Relaxed structures: RbMg4Sb3

In RbMg4Sb3 at 2 GPa, every Rb atom was replaced by Na, K or Cs. Each began in the structure of RbMg4Sb3, and the atoms and the lattice relaxed at 2 GPa within its symmetry.

RbMg4Sb3 (P4/mmm), at 2 GPa, relaxed in BLYP (our DFT code):
{"group": "P4/mmm", "cell": {"a": 4.7, "c": 11.18}, "sites": [["Mg", "4i", 0, 0.5, 0.3356], ["Rb", "1a", 0, 0, 0], ["Sb", "1b", 0, 0, 0.5], ["Sb", "2h", 0.5, 0.5, 0.1958]]}

RbMg4Sb3 (P4/mmm), at 2 GPa, relaxed in rSCAN (VASP):
{"group": "P4/mmm", "cell": {"a": 4.627, "c": 10.901}, "sites": [["Mg", "4i", 0, 0.5, 0.3342], ["Rb", "1a", 0, 0, 0], ["Sb", "1b", 0, 0, 0.5], ["Sb", "2h", 0.5, 0.5, 0.1912]]}

RbMg4Sb3 (P4/mmm), at 2 GPa, relaxed in HISS+SOC (our DFT code):
{"group": "P4/mmm", "cell": {"a": 4.626, "c": 10.895}, "sites": [["Mg", "4i", 0, 0.5, 0.3343], ["Rb", "1a", 0, 0, 0], ["Sb", "1b", 0, 0, 0.5], ["Sb", "2h", 0.5, 0.5, 0.1927]]}

NaMg4Sb3 (P4/mmm), at 2 GPa, relaxed in HSE06 (our DFT code):
{"group": "P4/mmm", "cell": {"a": 4.561, "c": 10.577}, "sites": [["Mg", "4i", 0, 0.5, 0.3276], ["Na", "1a", 0, 0, 0], ["Sb", "1b", 0, 0, 0.5], ["Sb", "2h", 0.5, 0.5, 0.1758]]}

NaMg4Sb3 (P4/mmm), at 2 GPa, relaxed in PBEsol (VASP):
{"group": "P4/mmm", "cell": {"a": 4.534, "c": 10.478}, "sites": [["Mg", "4i", 0, 0.5, 0.3259], ["Na", "1a", 0, 0, 0], ["Sb", "1b", 0, 0, 0.5], ["Sb", "2h", 0.5, 0.5, 0.1694]]}

NaMg4Sb3 (P4/mmm), at 2 GPa, relaxed in r2SCAN (our DFT code):
{"group": "P4/mmm", "cell": {"a": 4.567, "c": 10.587}, "sites": [["Mg", "4i", 0, 0.5, 0.328], ["Na", "1a", 0, 0, 0], ["Sb", "1b", 0, 0, 0.5], ["Sb", "2h", 0.5, 0.5, 0.1771]]}

NaMg4Sb3 (P4/mmm), at 2 GPa, relaxed in rSCAN (VASP):
{"group": "P4/mmm", "cell": {"a": 4.567, "c": 10.595}, "sites": [["Mg", "4i", 0, 0.5, 0.328], ["Na", "1a", 0, 0, 0], ["Sb", "1b", 0, 0, 0.5], ["Sb", "2h", 0.5, 0.5, 0.1768]]}

NaMg4Sb3 (P4/mmm), at 2 GPa, relaxed in HISS+SOC (our DFT code):
{"group": "P4/mmm", "cell": {"a": 4.566, "c": 10.591}, "sites": [["Mg", "4i", 0, 0.5, 0.3282], ["Na", "1a", 0, 0, 0], ["Sb", "1b", 0, 0, 0.5], ["Sb", "2h", 0.5, 0.5, 0.1786]]}

KMg4Sb3 (P4/mmm), at 2 GPa, relaxed in HSE06 (our DFT code):
{"group": "P4/mmm", "cell": {"a": 4.605, "c": 10.759}, "sites": [["K", "1a", 0, 0, 0], ["Mg", "4i", 0, 0.5, 0.3316], ["Sb", "1b", 0, 0, 0.5], ["Sb", "2h", 0.5, 0.5, 0.1852]]}

KMg4Sb3 (P4/mmm), at 2 GPa, relaxed in PBEsol (VASP):
{"group": "P4/mmm", "cell": {"a": 4.579, "c": 10.616}, "sites": [["K", "1a", 0, 0, 0], ["Mg", "4i", 0, 0.5, 0.3294], ["Sb", "1b", 0, 0, 0.5], ["Sb", "2h", 0.5, 0.5, 0.178]]}

KMg4Sb3 (P4/mmm), at 2 GPa, relaxed in r2SCAN (our DFT code):
{"group": "P4/mmm", "cell": {"a": 4.607, "c": 10.755}, "sites": [["K", "1a", 0, 0, 0], ["Mg", "4i", 0, 0.5, 0.3317], ["Sb", "1b", 0, 0, 0.5], ["Sb", "2h", 0.5, 0.5, 0.1858]]}

KMg4Sb3 (P4/mmm), at 2 GPa, relaxed in rSCAN (VASP):
{"group": "P4/mmm", "cell": {"a": 4.604, "c": 10.77}, "sites": [["K", "1a", 0, 0, 0], ["Mg", "4i", 0, 0.5, 0.3317], ["Sb", "1b", 0, 0, 0.5], ["Sb", "2h", 0.5, 0.5, 0.1855]]}

KMg4Sb3 (P4/mmm), at 2 GPa, relaxed in HISS+SOC (our DFT code):
{"group": "P4/mmm", "cell": {"a": 4.607, "c": 10.775}, "sites": [["K", "1a", 0, 0, 0], ["Mg", "4i", 0, 0.5, 0.3321], ["Sb", "1b", 0, 0, 0.5], ["Sb", "2h", 0.5, 0.5, 0.1876]]}

CsMg4Sb3 (P4/mmm), at 2 GPa, relaxed in HSE06 (our DFT code):
{"group": "P4/mmm", "cell": {"a": 4.651, "c": 11.088}, "sites": [["Cs", "1a", 0, 0, 0], ["Mg", "4i", 0, 0.5, 0.3377], ["Sb", "1b", 0, 0, 0.5], ["Sb", "2h", 0.5, 0.5, 0.1987]]}

CsMg4Sb3 (P4/mmm), at 2 GPa, relaxed in PBEsol (VASP):
{"group": "P4/mmm", "cell": {"a": 4.627, "c": 10.884}, "sites": [["Cs", "1a", 0, 0, 0], ["Mg", "4i", 0, 0.5, 0.3348], ["Sb", "1b", 0, 0, 0.5], ["Sb", "2h", 0.5, 0.5, 0.1905]]}

CsMg4Sb3 (P4/mmm), at 2 GPa, relaxed in r2SCAN (our DFT code):
{"group": "P4/mmm", "cell": {"a": 4.656, "c": 11.1}, "sites": [["Cs", "1a", 0, 0, 0], ["Mg", "4i", 0, 0.5, 0.338], ["Sb", "1b", 0, 0, 0.5], ["Sb", "2h", 0.5, 0.5, 0.1997]]}

CsMg4Sb3 (P4/mmm), at 2 GPa, relaxed in BLYP (our DFT code):
{"group": "P4/mmm", "cell": {"a": 4.727, "c": 11.427}, "sites": [["Cs", "1a", 0, 0, 0], ["Mg", "4i", 0, 0.5, 0.3397], ["Sb", "1b", 0, 0, 0.5], ["Sb", "2h", 0.5, 0.5, 0.2047]]}

CsMg4Sb3 (P4/mmm), at 2 GPa, relaxed in rSCAN (VASP):
{"group": "P4/mmm", "cell": {"a": 4.653, "c": 11.121}, "sites": [["Cs", "1a", 0, 0, 0], ["Mg", "4i", 0, 0.5, 0.3381], ["Sb", "1b", 0, 0, 0.5], ["Sb", "2h", 0.5, 0.5, 0.1996]]}

CsMg4Sb3 (P4/mmm), at 2 GPa, relaxed in HISS+SOC (our DFT code):
{"group": "P4/mmm", "cell": {"a": 4.649, "c": 11.083}, "sites": [["Cs", "1a", 0, 0, 0], ["Mg", "4i", 0, 0.5, 0.3376], ["Sb", "1b", 0, 0, 0.5], ["Sb", "2h", 0.5, 0.5, 0.1998]]}
